Relaxed structures: K5AgO2Cl2

One point defect at a time was put into K5AgO2Cl2: K vacancy (14-fold site); K vacancy (13-fold site). The perfect cell has 30 atoms. Its lattice was held, and the atoms relaxed.

K5AgO2Cl2 (Cmmm), relaxed in r2SCAN (VASP):
{"group": "Cmmm", "cell": {"a": 9.062, "b": 10.62, "c": 5.254}, "sites": [["Ag", "2b", 0, 0.5, 0], ["Cl", "4j", 0, 0.1993, 0.5], ["K", "2a", 0, 0, 0], ["K", "4e", 0.25, 0.25, 0], ["K", "4h", 0.2206, 0.5, 0.5], ["O", "4g", 0.2228, 0.5, 0]]}

K5AgO2Cl2 (Cmmm), relaxed in PBEsol (VASP):
{"group": "Cmmm", "cell": {"a": 8.997, "b": 10.613, "c": 5.234}, "sites": [["Ag", "2b", 0, 0.5, 0], ["Cl", "4j", 0, 0.1969, 0.5], ["K", "2a", 0, 0, 0], ["K", "4e", 0.25, 0.25, 0], ["K", "4h", 0.2218, 0.5, 0.5], ["O", "4g", 0.2226, 0.5, 0]]}

A neutral K vacancy (14-fold site) in K5AgO2Cl2 (Cmmm), 30-atom cell, spin-polarized, relaxed in r2SCAN (VASP):
{"group": "C2/m", "cell": {"a": 13.876, "b": 10.62, "c": 10.475, "beta": 100.67}, "sites": [["Ag", "2b", 0, 0.5, 0], ["Ag", "4i", 0.1632, 0, 0.6587], ["Cl", "4h", 0, 0.3057, 0.5], ["Cl", "8j", 0.1799, 0.2151, 0.1765], ["K", "4f", 0.25, 0.25, 0.5], ["K", "4i", 0.0797, 0, 0.3291], ["K", "4i", 0.0952, 0.5, 0.3116], ["K", "4i", 0.1586, 0.5, 0.6641], ["K", "4i", 0.2496, 0.5, 0.0107], ["K", "8j", 0.0775, 0.2421, 0.8533], ["O", "4i", 0.0744, 0.5, 0.8543], ["O", "4i", 0.0938, 0, 0.8078], ["O", "4i", 0.2377, 0, 0.5131]]}

A neutral K vacancy (14-fold site) in K5AgO2Cl2 (Cmmm), 30-atom cell, spin-polarized, relaxed in PBEsol (VASP):
{"group": "C2/m", "cell": {"a": 13.803, "b": 10.613, "c": 10.409, "beta": 100.49}, "sites": [["Ag", "2b", 0, 0.5, 0], ["Ag", "4i", 0.1637, 0, 0.6586], ["Cl", "4h", 0, 0.3085, 0.5], ["Cl", "8j", 0.1809, 0.2131, 0.1769], ["K", "4f", 0.25, 0.25, 0.5], ["K", "4i", 0.0801, 0, 0.3281], ["K", "4i", 0.0951, 0.5, 0.3121], ["K", "4i", 0.1579, 0.5, 0.6634], ["K", "4i", 0.2497, 0, 0.9901], ["K", "8j", 0.079, 0.2413, 0.8525], ["O", "4i", 0.0744, 0.5, 0.8549], ["O", "4i", 0.0941, 0, 0.8074], ["O", "4i", 0.2381, 0, 0.513]]}

A neutral K vacancy (13-fold site) in K5AgO2Cl2 (Cmmm), 30-atom cell, spin-polarized, relaxed in r2SCAN (VASP):
29
Lattice="4.5311 -5.3102 5.2544 4.5311 5.3102 5.2544 -9.0622 0 5.2544" pbc="T T T"
K 0.071 0 0.446
K -2.602 0 2.611
K 2.359 -2.585 4.882
K 2.359 2.585 4.882
O -6.536 0 5.149
K 0.031 0 5.115
Ag -4.553 0 5.248
K -2.231 -2.652 5.306
O -2.549 0 5.255
Ag 4.528 0 5.293
K -2.231 2.652 5.306
O 2.545 0 5.359
Cl -4.481 -3.247 7.784
Cl -4.481 3.247 7.784
Cl -0.088 -2.106 7.911
K -2.653 0 7.9
K 2.476 0 7.895
K 6.65 0 7.887
Cl -0.088 2.106 7.911
Cl 4.373 -3.056 7.95
Cl 4.373 3.056 7.95
K 0.006 0 10.407
O -2.538 0 10.538
O 2.574 0 10.502
Ag 4.582 0 10.486
O 6.592 0 10.485
K -2.202 -2.711 10.719
K -2.202 2.711 10.719
K 2.459 0 13.117

A neutral K vacancy (13-fold site) in K5AgO2Cl2 (Cmmm), 30-atom cell, spin-polarized, relaxed in PBEsol (VASP):
29
Lattice="4.4987 -5.3064 5.234 4.4987 5.3064 5.234 -8.9973 0 5.234" pbc="T T T"
K 0.093 0 0.587
K -2.593 0 2.617
K 2.358 -2.563 4.808
K 2.358 2.563 4.808
O -6.513 0 5.114
Ag -4.543 0 5.215
O -2.554 0 5.239
K 0.023 0 5.16
K -2.206 -2.646 5.292
O 2.532 0 5.348
Ag 4.5 0 5.291
K -2.206 2.646 5.292
Cl -4.458 -3.233 7.683
Cl -4.458 3.233 7.683
Cl -0.12 -2.068 7.901
K -2.669 0 7.867
K 2.467 0 7.87
K 6.652 0 7.853
Cl -0.12 2.068 7.901
Cl 4.326 -3.079 7.991
Cl 4.326 3.079 7.991
K 0.012 0 10.346
Ag 4.574 0 10.447
O 6.567 0 10.446
O -2.517 0 10.499
O 2.583 0 10.464
K -2.154 -2.702 10.604
K -2.154 2.702 10.604
K 2.391 0 13.06
